Relaxed structures from a DFT study of these cases:
- an O vacancy with added N near the interface of orthorhombic Hf0.5Zr0.5O2(100) on amorphous SiO2
- an O vacancy near the interface of orthorhombic Hf0.5Zr0.5O2(100) on amorphous SiO2

They can include metastable forms and reference structures, such as a clean host or a free molecule. Learned potentials proposed many of the starting structures, and made any amorphous part.

A periodic cell (Hf25NO173Si37Zr25, charge +2, net moment 1 μB), relaxed in r2SCAN:
261
Lattice="11.3069 0 0 0.0483 11.343 0 0 0 25.8547" pbc="T T T"
O 2.808 5.99 0.023
O 11.175 10.279 0.049
O 6.752 1.082 0.151
O 4.689 7.807 0.23
O 9.314 1.896 0.288
O 0.335 6.764 0.252
O 7.156 8.826 0.272
O 2.446 10.87 0.343
O 4.866 4.177 0.421
Zr 9.098 4.13 0.946
Hf 1.055 4.959 0.941
Zr 2.439 1.868 0.967
Zr 4.601 5.944 1.221
Zr 11.319 8.587 1.161
Hf 5.918 2.82 1.349
Zr 6.871 10.737 1.28
Hf 10.486 0.63 1.449
Hf 8.225 7.423 1.368
Hf 3.649 9.556 1.365
O 1.952 8.45 1.74
O 8.822 10.755 1.729
O 4.272 1.603 1.799
O 6.544 6.258 1.82
O 10.906 3.713 1.859
O 7.698 3.355 2.43
O 0.962 1.12 2.509
O 2.03 3.45 2.451
O 9.92 7.959 2.531
O 5.374 10.162 2.486
O 3.214 5.634 2.603
O 8.868 5.657 2.58
O 6.524 1.076 2.748
O 11.073 10.253 2.69
O 4.186 7.989 2.752
O 0.701 6.197 2.903
O 5.306 4.02 3.034
O 7.51 8.703 2.974
O 3.042 10.753 3.044
O 9.814 1.634 3.135
Zr 0.277 2.894 3.648
Zr 7.048 5.155 3.64
Zr 2.421 7.361 3.617
Zr 4.683 0.609 3.694
Zr 9.293 9.733 3.719
Hf 7.988 1.859 4.036
Hf 3.447 4.127 4.004
Hf 10.3 6.349 4.005
Hf 5.702 8.63 4.022
Hf 1.251 10.948 4.027
O 3.493 2.036 4.478
O 10.345 4.288 4.522
O 5.854 6.575 4.485
O 1.278 8.851 4.467
O 8.105 11.137 4.53
O 0.522 1.352 5.131
O 7.324 3.609 5.071
O 2.782 5.867 5.094
O 9.6 8.143 5.054
O 5.08 10.395 5.064
O 1.698 3.616 5.244
O 8.488 5.882 5.227
O 6.189 1.347 5.326
O 3.984 8.127 5.312
O 10.748 10.45 5.292
O 4.698 4.301 5.716
O 0.212 6.582 5.694
O 7.002 8.871 5.702
O 2.473 11.138 5.749
O 9.185 2.051 5.801
Zr 2.325 1.869 6.334
Zr 9.113 4.14 6.309
Zr 4.6 6.394 6.305
Zr 0.106 8.688 6.276
Zr 6.893 10.945 6.311
Hf 8.155 7.475 6.609
Hf 3.668 9.726 6.63
Hf 10.412 0.699 6.694
Hf 5.881 2.946 6.67
Hf 1.389 5.212 6.653
O 6.458 6.3 7.119
O 1.945 8.573 7.119
O 4.174 1.774 7.177
O 10.971 4.038 7.182
O 8.726 10.905 7.207
O 7.651 3.486 7.739
O 3.159 5.728 7.7
O 9.928 8.021 7.657
O 5.431 10.287 7.667
O 0.874 1.214 7.808
O 2.026 3.475 7.926
O 8.805 5.752 7.861
O 4.294 8.04 7.896
O 11.1 10.281 7.858
O 6.58 1.201 7.981
O 7.548 8.627 8.348
O 5.261 4.02 8.404
O 0.757 6.305 8.362
O 3.069 10.837 8.394
O 9.809 1.827 8.504
Zr 4.79 0.674 8.943
Zr 6.958 5.287 8.93
Zr 2.523 7.516 8.91
Zr 9.274 9.777 8.895
Zr 0.205 3.052 8.966
Hf 10.218 6.493 9.215
Hf 3.447 4.142 9.347
Hf 5.717 8.744 9.311
Hf 1.264 10.891 9.252
Hf 7.946 1.993 9.381
O 5.699 6.655 9.696
O 1.226 8.86 9.671
O 3.562 2.023 9.93
O 10.29 4.421 9.851
O 8.331 11.318 10.056
O 2.748 5.917 10.266
O 9.609 8.228 10.269
O 5.166 10.512 10.257
O 0.539 1.433 10.442
O 7.299 3.761 10.41
O 8.413 6.041 10.443
O 10.75 10.46 10.397
O 6.176 1.503 10.621
O 1.675 3.646 10.62
O 3.912 8.277 10.582
O 4.676 4.352 11.043
O 0.032 6.638 11.023
O 6.994 8.967 10.981
O 2.345 10.923 11.112
O 9.05 2.229 11.268
Zr 4.453 6.482 11.478
Zr 0.136 8.739 11.502
Zr 2.489 1.583 11.599
Zr 8.997 4.341 11.553
Hf 9.771 0.351 11.702
Zr 6.686 10.97 11.702
Hf 1.246 5.343 11.839
N 0.378 1.403 11.92
Hf 8.227 7.614 11.899
Hf 5.913 3.078 12.091
O 6.374 6.432 12.191
O 1.844 8.317 12.315
O 10.883 4.027 12.438
Hf 3.374 9.578 12.465
O 8.353 10.975 12.709
O 3.014 5.829 12.861
O 9.898 8.227 12.916
O 10.924 10.407 13.012
O 3.513 0.755 13.095
O 6.088 1.29 13.135
Si 0.266 2.733 13.05
O 8.762 5.835 13.056
O 7.405 3.856 13.245
O 4.599 7.8 13.23
O 5.284 10.342 13.207
O 1.864 3.117 13.269
O 4.415 3.307 13.467
Si 6.088 7.279 13.622
O 7.301 8.294 13.603
O 0.788 5.838 13.763
Si 4.913 0.459 13.899
Si 10.321 9.32 14.078
Si 7.764 5.181 14.197
O 10.924 2.058 14.322
O 2.718 9.813 14.318
Si 3.114 3.413 14.395
Si 2.256 6.08 14.354
O 6.427 6.037 14.649
O 0.293 8.706 14.837
O 2.84 4.796 15.161
O 9.188 9.639 15.178
O 2.494 7.374 15.264
Si 1.844 8.869 15.289
O 4.892 0.659 15.507
O 2.921 2.25 15.491
O 8.611 4.952 15.541
Si 10.971 1.617 15.9
O 0.278 0.136 15.977
O 9.426 1.583 16.353
Si 4.161 1.812 16.431
O 9.393 7.348 16.425
O 5.078 3.157 16.585
Si 9.372 5.769 16.74
Si 9.138 8.938 16.654
O 0.494 2.688 16.789
O 1.716 9.462 16.809
O 10.819 5.074 16.926
Si 0.469 10.422 17.216
O 7.519 3.015 17.372
O 7.713 9.167 17.426
O 10.381 9.606 17.471
Si 8.771 2.098 17.741
Si 6.078 3.562 17.802
Si 11.168 3.771 17.836
O 3.707 1.379 17.927
O 6.155 5.139 18.178
O 8.702 5.529 18.18
O 9.892 2.999 18.495
O 0.731 11.319 18.542
O 8.304 0.822 18.595
Si 7.052 8.91 18.909
Si 7.384 5.8 19.05
O 5.597 2.73 19.103
O 0.812 4.225 19.054
O 5.437 9.022 19.178
O 7.351 7.38 19.298
Si 4.293 1.823 19.394
O 1.245 6.816 19.577
O 7.735 9.973 19.92
Si 8.474 0.036 19.992
Si 0.298 10.883 20.044
O 0.6 9.313 20.112
O 4.75 0.505 20.181
Si 1.117 5.317 20.193
O 10.056 11.11 20.319
O 3.329 2.626 20.432
O 3.083 8.573 20.402
O 7.48 5.061 20.48
Si 1.544 8.101 20.528
Si 4.676 8.733 20.595
O 2.526 5.018 20.912
O 1.043 0.404 21.139
O 7.936 0.989 21.162
O 5.034 4.462 21.203
O 5.259 7.41 21.332
Si 3.552 3.907 21.432
O 0.03 5.384 21.422
Si 6.546 4.626 21.722
O 4.988 9.867 21.713
Si 4.699 0.107 21.753
O 1.085 7.704 22.048
O 7.092 3.238 22.31
O 3.289 0.421 22.426
Si 7.226 1.645 22.422
Si 1.712 0.638 22.57
O 5.796 0.922 22.614
Si 0.361 6.374 22.673
O 6.504 5.767 22.888
Si 5.455 6.999 22.879
O 3.402 3.652 23.04
O 1.405 2.114 23.174
O 4.026 6.574 23.521
O 1.524 5.78 23.65
O 10.38 6.638 23.613
O 1.228 10.91 23.685
O 8.13 1.416 23.762
O 6.02 8.222 23.803
Si 2.521 2.841 24.135
Si 2.679 6.632 24.396
O 2.235 8.201 24.751
O 3.33 1.743 24.998
Si 10.176 6.426 25.225
Si 7.947 1.916 25.263
Si 5.747 8.74 25.291
Si 1.127 11.101 25.267
O 1.875 3.57 25.508
O 10.667 4.772 25.528
O 7.436 3.415 25.637
O 5.164 10.198 25.727
O 0.613 1.227 25.82
O 8.632 5.905 25.81
O 9.686 7.989 25.812

A periodic cell (Hf25NO173Si37Zr25, charge +2, net moment 1 μB), relaxed in r2SCAN:
261
Lattice="11.3069 0 0 0.0483 11.343 0 0 0 25.8547" pbc="T T T"
O 2.816 5.992 0.047
O 11.167 10.27 0.031
O 6.738 1.078 0.142
O 4.711 7.782 0.235
O 9.306 1.886 0.276
O 0.326 6.76 0.272
O 7.159 8.818 0.278
O 2.434 10.854 0.328
O 4.868 4.171 0.401
Zr 9.094 4.121 0.93
Hf 1.05 4.95 0.934
Zr 2.428 1.846 0.962
Zr 4.609 5.921 1.235
Zr 11.313 8.589 1.164
Hf 5.906 2.808 1.332
Hf 3.64 9.529 1.344
Zr 6.862 10.731 1.267
Hf 10.477 0.613 1.423
Hf 8.222 7.414 1.381
O 1.944 8.434 1.741
O 8.812 10.733 1.717
O 4.268 1.591 1.787
O 10.902 3.696 1.831
O 6.547 6.245 1.827
O 7.687 3.339 2.411
O 2.022 3.428 2.442
O 0.955 1.093 2.466
O 9.922 7.938 2.537
O 5.371 10.131 2.471
O 3.204 5.609 2.599
O 8.867 5.636 2.578
O 6.515 1.054 2.729
O 4.175 7.965 2.748
O 11.06 10.236 2.673
O 0.698 6.166 2.904
O 5.296 4.018 3.013
O 7.508 8.673 2.985
O 3.042 10.735 3.01
O 9.801 1.62 3.102
Zr 0.267 2.87 3.621
Zr 7.049 5.132 3.636
Zr 2.412 7.329 3.614
Zr 4.678 0.579 3.672
Zr 9.283 9.708 3.711
Hf 7.979 1.838 4.009
Hf 3.439 4.104 3.992
Hf 10.297 6.324 4.003
Hf 5.693 8.598 4.016
Hf 1.253 10.915 3.991
O 3.496 2.013 4.447
O 10.34 4.263 4.505
O 5.848 6.545 4.486
O 1.269 8.818 4.459
O 8.101 11.119 4.516
O 0.515 1.306 5.04
O 5.075 10.364 5.048
O 7.312 3.579 5.052
O 2.773 5.835 5.085
O 9.588 8.113 5.051
O 1.686 3.583 5.225
O 8.483 5.852 5.232
O 6.172 1.321 5.302
O 3.98 8.096 5.319
O 10.743 10.405 5.261
O 4.693 4.269 5.709
O 0.208 6.549 5.696
O 6.989 8.839 5.701
O 2.49 11.102 5.705
O 9.178 2.033 5.759
Zr 2.324 1.83 6.286
Zr 9.122 4.106 6.298
Zr 4.588 6.355 6.3
Zr 0.092 8.652 6.265
Zr 6.866 10.919 6.298
Hf 10.381 0.649 6.614
Hf 5.885 2.907 6.646
Hf 1.374 5.159 6.65
Hf 8.138 7.445 6.603
Hf 3.666 9.702 6.626
O 6.443 6.268 7.136
O 1.936 8.565 7.122
O 4.159 1.772 7.179
O 10.96 4.006 7.173
O 8.699 10.852 7.17
O 0.838 1.156 7.612
O 9.909 7.985 7.644
O 7.649 3.459 7.722
O 3.15 5.679 7.673
O 5.422 10.247 7.66
O 11.066 10.244 7.831
O 2.015 3.409 7.913
O 8.802 5.711 7.87
O 4.275 8.008 7.919
O 6.55 1.177 7.952
O 9.78 1.774 8.434
O 5.287 3.978 8.412
O 0.76 6.297 8.355
O 7.523 8.573 8.359
O 3.066 10.842 8.378
Zr 0.207 2.884 8.937
Zr 6.965 5.256 8.935
Zr 2.498 7.48 8.884
Zr 9.238 9.771 8.888
Zr 4.756 0.652 8.957
Hf 10.208 6.483 9.191
Hf 1.231 10.881 9.179
Hf 7.933 1.951 9.338
Hf 3.489 4.011 9.306
Hf 5.711 8.7 9.321
O 5.686 6.609 9.743
O 1.229 8.827 9.675
O 10.464 4.422 9.913
O 3.561 1.979 9.975
O 8.278 11.291 9.993
O 0.677 1.268 10.15
O 2.76 5.819 10.212
O 9.58 8.201 10.248
O 5.144 10.466 10.247
O 7.329 3.735 10.411
O 8.452 5.983 10.435
O 10.706 10.449 10.362
O 6.199 1.472 10.609
O 1.67 3.533 10.556
O 3.88 8.194 10.647
O 11.33 6.644 11.019
O 6.976 8.93 11
O 9.15 2.245 11.141
O 4.642 4.294 11.074
O 2.283 10.89 11.181
Zr 9.094 4.295 11.531
Hf 1.234 5.225 11.53
Zr 4.439 6.383 11.512
Zr 0.099 8.757 11.462
Zr 2.22 1.607 11.612
Hf 9.842 0.406 11.685
Zr 6.677 10.953 11.692
Hf 8.208 7.563 11.886
Hf 5.99 3.041 12.081
O 6.383 6.306 12.194
O 1.746 8.336 12.36
Hf 3.305 9.529 12.357
N 0.228 1.445 12.546
O 11.003 4.126 12.551
O 8.377 11.049 12.648
O 2.613 5.938 12.832
O 9.863 8.236 12.896
O 8.825 5.804 13.033
O 10.922 10.4 12.968
O 3.472 1.01 13.064
O 6.076 1.249 13.118
O 5.143 10.367 13.126
O 7.565 3.761 13.228
O 2.008 3.382 13.349
O 4.579 7.557 13.317
O 4.68 3.427 13.546
Si 6.107 7.12 13.649
O 7.257 8.21 13.592
Si 4.81 0.492 13.836
Si 0.487 3.824 13.935
Si 10.283 9.339 14.044
Si 7.886 5.093 14.188
O 2.72 9.831 14.255
Si 3.354 3.529 14.397
O 0.781 5.311 14.533
Si 2.275 6.038 14.47
O 6.543 5.908 14.67
O 11.13 2.653 14.752
O 0.254 8.76 14.825
O 3.287 4.974 15.122
O 9.144 9.626 15.146
Si 1.815 8.937 15.233
O 2.366 7.403 15.257
O 4.801 0.664 15.456
O 2.966 2.421 15.507
O 8.8 4.926 15.506
O 0.337 0.274 15.971
Si 11.099 1.78 16.125
Si 4.165 1.834 16.424
O 9.49 7.349 16.436
O 9.537 1.683 16.507
O 5.157 3.122 16.584
Si 9.165 8.938 16.634
O 1.722 9.54 16.749
Si 9.436 5.767 16.766
O 10.846 5.039 17.098
O 0.618 2.655 17.204
Si 0.485 10.498 17.174
O 7.566 3.085 17.431
O 7.743 9.132 17.422
O 10.393 9.682 17.407
Si 6.093 3.568 17.829
O 3.687 1.418 17.917
Si 8.793 2.161 17.858
Si 11.177 3.79 18.091
O 8.651 5.567 18.143
O 6.115 5.148 18.206
O 0.752 11.337 18.532
O 8.261 0.858 18.627
O 9.861 3.05 18.709
Si 7.069 8.913 18.906
Si 7.359 5.815 19.048
O 5.597 2.723 19.114
O 5.456 9.058 19.181
O 0.837 4.276 19.259
O 7.329 7.387 19.326
Si 4.267 1.849 19.393
O 1.343 6.884 19.659
O 7.779 9.962 19.909
Si 8.474 0.043 20.001
Si 0.309 10.92 20.034
O 0.593 9.348 20.134
O 4.688 0.516 20.173
Si 1.185 5.41 20.32
O 10.068 11.165 20.298
O 3.323 2.677 20.437
O 7.503 5.068 20.469
O 3.108 8.719 20.466
Si 1.587 8.192 20.592
Si 4.715 8.797 20.617
O 2.59 5.091 21.029
O 1.055 0.445 21.123
O 7.916 0.956 21.189
O 5.082 4.435 21.23
O 5.239 7.441 21.34
Si 3.588 3.923 21.471
O 0.055 5.498 21.493
Si 6.594 4.639 21.729
O 5.107 9.924 21.72
Si 4.703 0.145 21.752
O 1.128 7.806 22.118
O 7.188 3.272 22.32
O 3.285 0.373 22.438
Si 7.229 1.672 22.425
Si 1.715 0.641 22.564
O 5.751 1.046 22.588
Si 0.382 6.483 22.737
O 6.532 5.796 22.876
Si 5.465 7.012 22.878
O 3.442 3.647 23.073
O 1.429 2.121 23.166
O 4.047 6.58 23.541
O 10.381 6.72 23.647
O 1.53 5.846 23.697
O 1.206 10.911 23.664
O 8.114 1.389 23.763
O 6.035 8.231 23.801
Si 2.539 2.832 24.144
Si 2.712 6.661 24.433
O 2.292 8.232 24.814
O 3.334 1.723 25
Si 10.169 6.436 25.244
Si 1.119 11.092 25.248
Si 7.938 1.907 25.257
Si 5.755 8.727 25.293
O 1.882 3.563 25.506
O 10.661 4.778 25.511
O 7.432 3.409 25.62
O 5.159 10.182 25.715
O 0.604 1.22 25.793
O 8.626 5.904 25.81
O 9.676 7.994 25.835

A periodic cell (Hf25NO173Si37Zr25, charge +3), relaxed in r2SCAN:
261
Lattice="11.3069 0 0 0.0483 11.343 0 0 0 25.8547" pbc="T T T"
O 2.858 5.995 0.07
O 11.2 10.277 0.059
O 6.744 1.079 0.154
O 4.929 7.691 0.245
O 7.276 8.854 0.248
O 9.314 1.896 0.294
O 0.373 6.784 0.275
O 2.48 10.949 0.337
O 4.884 4.159 0.386
Zr 2.397 1.858 0.998
Zr 9.109 4.109 0.969
Hf 1.105 5.003 1.031
Hf 3.61 9.372 1.127
Zr 11.317 8.604 1.19
Hf 5.917 2.793 1.339
Zr 4.647 5.878 1.286
Zr 6.849 10.714 1.267
Hf 8.234 7.403 1.383
Hf 10.466 0.624 1.453
O 8.807 10.762 1.744
O 4.245 1.622 1.778
O 6.599 6.214 1.836
O 1.897 8.463 1.843
O 10.923 3.707 1.862
O 7.678 3.336 2.433
O 5.315 10.111 2.397
O 0.935 1.11 2.502
O 2.023 3.413 2.461
O 9.907 7.948 2.538
O 3.135 5.603 2.586
O 8.891 5.626 2.588
O 6.481 1.051 2.744
O 4.175 7.927 2.679
O 11.052 10.246 2.697
O 0.679 6.175 2.914
O 5.274 4.084 2.978
O 7.49 8.696 2.955
O 3.008 10.736 3.013
O 9.794 1.635 3.133
Zr 4.608 0.546 3.638
Zr 2.432 7.361 3.632
Zr 0.249 2.874 3.664
Zr 7.058 5.143 3.652
Zr 9.277 9.724 3.724
Hf 7.954 1.833 4.038
Hf 3.432 4.109 4.006
Hf 10.291 6.338 4.024
Hf 5.671 8.619 3.973
Hf 1.254 10.919 4.014
O 3.492 2.021 4.467
O 10.334 4.276 4.534
O 5.831 6.563 4.461
O 1.258 8.834 4.486
O 8.09 11.122 4.527
O 5.071 10.37 5.03
O 0.514 1.327 5.126
O 7.306 3.587 5.066
O 2.772 5.844 5.095
O 9.581 8.127 5.058
O 1.684 3.597 5.244
O 8.47 5.867 5.228
O 6.188 1.324 5.339
O 3.951 8.112 5.269
O 10.723 10.433 5.296
O 4.696 4.286 5.702
O 0.2 6.568 5.705
O 6.976 8.848 5.679
O 2.474 11.126 5.737
O 9.177 2.038 5.793
Zr 2.316 1.852 6.327
Zr 9.099 4.12 6.313
Zr 4.59 6.38 6.288
Zr 0.087 8.678 6.28
Zr 6.874 10.922 6.3
Hf 8.133 7.466 6.604
Hf 3.655 9.71 6.616
Hf 10.398 0.684 6.687
Hf 5.869 2.921 6.664
Hf 1.38 5.196 6.653
O 6.442 6.286 7.11
O 1.935 8.565 7.117
O 4.158 1.763 7.176
O 10.957 4.027 7.184
O 8.709 10.895 7.204
O 7.636 3.47 7.736
O 3.151 5.716 7.693
O 9.905 8.011 7.659
O 5.409 10.276 7.656
O 0.862 1.201 7.807
O 2.011 3.464 7.925
O 8.788 5.739 7.857
O 4.285 8.026 7.876
O 11.087 10.269 7.858
O 6.561 1.187 7.992
O 7.526 8.627 8.342
O 5.25 4.009 8.401
O 0.748 6.298 8.36
O 3.055 10.82 8.384
O 9.794 1.815 8.504
Zr 4.773 0.662 8.941
Zr 6.941 5.271 8.923
Zr 2.511 7.504 8.897
Zr 9.26 9.775 8.889
Zr 0.188 3.04 8.961
Hf 10.205 6.482 9.206
Hf 1.254 10.884 9.247
Hf 3.438 4.131 9.339
Hf 5.698 8.736 9.301
Hf 7.928 1.985 9.38
O 5.687 6.65 9.692
O 1.218 8.851 9.673
O 10.281 4.414 9.849
O 3.546 2.015 9.919
O 8.316 11.311 10.058
O 2.739 5.908 10.261
O 9.595 8.22 10.265
O 5.152 10.501 10.261
O 7.287 3.755 10.41
O 8.403 6.032 10.435
O 10.738 10.453 10.394
O 0.516 1.431 10.456
O 6.162 1.497 10.632
O 1.667 3.637 10.619
O 3.896 8.27 10.577
O 4.663 4.342 11.044
O 11.329 6.636 11.017
O 6.981 8.957 10.981
O 2.337 10.927 11.105
O 9.039 2.228 11.267
Zr 8.988 4.335 11.549
Zr 4.446 6.468 11.471
Zr 0.116 8.734 11.493
Zr 2.476 1.594 11.593
Hf 9.758 0.352 11.696
Zr 6.673 10.975 11.707
Hf 1.242 5.34 11.826
N 0.364 1.407 11.932
Hf 8.223 7.6 11.874
Hf 5.906 3.077 12.106
O 6.368 6.425 12.189
O 1.844 8.313 12.299
O 10.882 4.038 12.432
Hf 3.378 9.582 12.428
O 8.343 10.977 12.709
O 3.001 5.835 12.859
O 9.877 8.231 12.91
O 8.76 5.842 13.048
O 10.907 10.399 13.001
O 3.512 0.78 13.084
O 6.085 1.29 13.148
Si 0.261 2.746 13.058
O 7.404 3.863 13.249
O 4.593 7.798 13.22
O 5.263 10.346 13.207
O 1.862 3.131 13.265
O 4.418 3.327 13.484
Si 6.078 7.275 13.614
O 7.28 8.314 13.582
O 0.775 5.868 13.754
Si 4.899 0.464 13.905
Si 10.3 9.319 14.078
Si 7.776 5.186 14.201
O 10.907 2.104 14.334
O 2.683 9.815 14.274
Si 3.108 3.424 14.402
Si 2.247 6.095 14.354
O 6.447 6.059 14.654
O 0.277 8.71 14.83
O 2.82 4.809 15.162
O 9.162 9.628 15.173
O 2.482 7.393 15.26
Si 1.825 8.886 15.28
O 4.862 0.652 15.511
O 2.908 2.26 15.494
O 8.631 4.96 15.539
O 0.268 0.16 15.931
Si 10.964 1.647 15.908
O 9.424 1.598 16.366
Si 4.139 1.808 16.442
O 9.408 7.355 16.44
O 5.069 3.143 16.601
Si 9.138 8.944 16.662
O 0.491 2.704 16.811
Si 9.38 5.774 16.75
O 1.71 9.51 16.787
O 10.826 5.084 16.956
Si 0.458 10.473 17.191
O 7.508 2.995 17.402
O 7.716 9.159 17.441
O 10.38 9.642 17.452
Si 8.773 2.093 17.764
Si 6.064 3.538 17.826
O 3.674 1.373 17.934
Si 11.166 3.778 17.871
O 6.138 5.115 18.205
O 8.685 5.524 18.174
O 0.638 0.092 18.485
O 9.886 3.005 18.518
O 8.338 0.801 18.61
Si 7.063 8.9 18.927
O 5.575 2.698 19.118
O 0.792 4.228 19.105
Si 7.375 5.783 19.058
O 5.453 9.029 19.206
O 7.345 7.364 19.307
Si 4.258 1.809 19.406
O 1.213 6.829 19.551
O 0.701 9.375 19.897
O 7.772 9.949 19.937
Si 8.512 0.011 20.004
Si 0.332 10.929 19.988
O 4.69 0.484 20.197
Si 1.159 5.345 20.204
O 10.097 11.085 20.34
O 3.3 2.629 20.442
O 3.101 8.522 20.407
O 7.495 5.045 20.487
Si 1.534 8.141 20.451
Si 4.686 8.715 20.615
O 2.629 5.091 20.811
O 1.102 0.386 21.117
O 7.976 0.961 21.177
O 5.07 4.391 21.237
O 5.29 7.394 21.345
Si 3.555 3.931 21.405
O 0.184 5.407 21.523
Si 6.581 4.593 21.736
O 4.964 9.853 21.741
Si 4.697 0.098 21.771
O 0.942 7.879 21.949
O 7.155 3.217 22.323
Si 7.256 1.62 22.425
O 3.311 0.448 22.491
Si 1.722 0.624 22.57
O 5.815 0.916 22.599
Si 0.413 6.529 22.685
O 6.524 5.731 22.9
Si 5.521 7.001 22.893
O 3.291 3.745 23.011
O 1.388 2.09 23.192
O 4.107 6.695 23.619
O 10.394 6.655 23.611
O 1.61 6.203 23.727
O 1.226 10.898 23.68
O 8.141 1.38 23.778
O 6.198 8.206 23.764
Si 2.475 2.894 24.112
Si 2.803 6.917 24.555
O 3.365 1.861 24.999
Si 10.215 6.416 25.21
O 2.627 8.421 25.161
Si 5.885 8.69 25.25
Si 7.947 1.907 25.264
Si 1.138 11.105 25.26
O 1.831 3.604 25.496
O 7.445 3.408 25.643
O 10.716 4.79 25.558
O 5.211 10.118 25.637
O 0.608 1.233 25.805
O 8.675 5.884 25.812
O 9.72 7.962 25.82
